Relaxed crystal structures

Sr3Cu2O5 (Immm), relaxed in r2SCAN:
{"group": "Immm", "cell": {"a": 3.483, "b": 3.918, "c": 20.451}, "sites": [["Sr", "2a", 0, 0, 0], ["Sr", "4i", 0, 0, 0.186], ["Cu", "4i", 0, 0, 0.4043], ["O", "2c", 0.5, 0.5, 0], ["O", "4i", 0, 0, 0.309], ["O", "4j", 0.5, 0, 0.0954]]}

Sr2CuO2Br2 (I4/mmm), relaxed in r2SCAN:
{"group": "I4/mmm", "cell": {"a": 3.974, "c": 18.017}, "sites": [["Cu", "2a", 0, 0, 0], ["O", "4c", 0, 0.5, 0], ["Sr", "4e", 0, 0, 0.4071], ["Br", "4e", 0, 0, 0.1726]]}

Sr2CuO2F2 (I4/mmm), relaxed in r2SCAN:
{"group": "I4/mmm", "cell": {"a": 3.954, "c": 12.824}, "sites": [["Cu", "2a", 0, 0, 0], ["O", "4c", 0, 0.5, 0], ["Sr", "4e", 0, 0, 0.3657], ["F", "4d", 0, 0.5, 0.25]]}

Sr4CuO5 (Cmcm), relaxed in r2SCAN:
{"group": "Cmcm", "cell": {"a": 3.613, "b": 47.27, "c": 3.767}, "sites": [["Cu", "4c", 0, 0.0215, 0.25], ["O", "4c", 0, 0.9808, 0.25], ["O", "4c", 0, 0.0624, 0.25], ["Sr", "4c", 0, 0.1147, 0.25], ["O", "4c", 0, 0.1688, 0.25], ["Sr", "4c", 0, 0.2229, 0.25], ["O", "4c", 0, 0.2771, 0.25], ["Sr", "4c", 0, 0.3314, 0.25], ["O", "4c", 0, 0.3858, 0.25], ["Sr", "4c", 0, 0.4409, 0.25]]}

BaSr3CuO5 (Cmcm), relaxed in r2SCAN:
{"group": "Cmcm", "cell": {"a": 3.74, "b": 47.622, "c": 3.811}, "sites": [["Cu", "4c", 0, 0.0219, 0.25], ["O", "4c", 0, 0.9818, 0.25], ["O", "4c", 0, 0.0632, 0.25], ["Sr", "4c", 0, 0.117, 0.25], ["O", "4c", 0, 0.17, 0.25], ["Sr", "4c", 0, 0.2234, 0.25], ["O", "4c", 0, 0.2766, 0.25], ["Sr", "4c", 0, 0.3299, 0.25], ["O", "4c", 0, 0.3826, 0.25], ["Ba", "4c", 0, 0.4402, 0.25]]}

Ba3SrCuO5 (Cmcm), relaxed in r2SCAN:
{"group": "Cmcm", "cell": {"a": 3.81, "b": 49.588, "c": 3.936}, "sites": [["Cu", "4c", 0, 0.0199, 0.25], ["O", "4c", 0, 0.9817, 0.25], ["O", "4c", 0, 0.0577, 0.25], ["Ba", "4c", 0, 0.1092, 0.25], ["O", "4c", 0, 0.1665, 0.25], ["Ba", "4c", 0, 0.2218, 0.25], ["O", "4c", 0, 0.279, 0.25], ["Ba", "4c", 0, 0.3346, 0.25], ["O", "4c", 0, 0.3932, 0.25], ["Sr", "4c", 0, 0.4456, 0.25]]}

Ba3SrCuO5 (Cmcm), relaxed in r2SCAN:
{"group": "Cmcm", "cell": {"a": 3.878, "b": 49.044, "c": 3.913}, "sites": [["Cu", "4c", 0, 0.0209, 0.25], ["O", "4c", 0, 0.9824, 0.25], ["O", "4c", 0, 0.0602, 0.25], ["Sr", "4c", 0, 0.1111, 0.25], ["O", "4c", 0, 0.163, 0.25], ["Ba", "4c", 0, 0.2217, 0.25], ["O", "4c", 0, 0.2772, 0.25], ["Ba", "4c", 0, 0.3353, 0.25], ["O", "4c", 0, 0.389, 0.25], ["Ba", "4c", 0, 0.4436, 0.25]]}
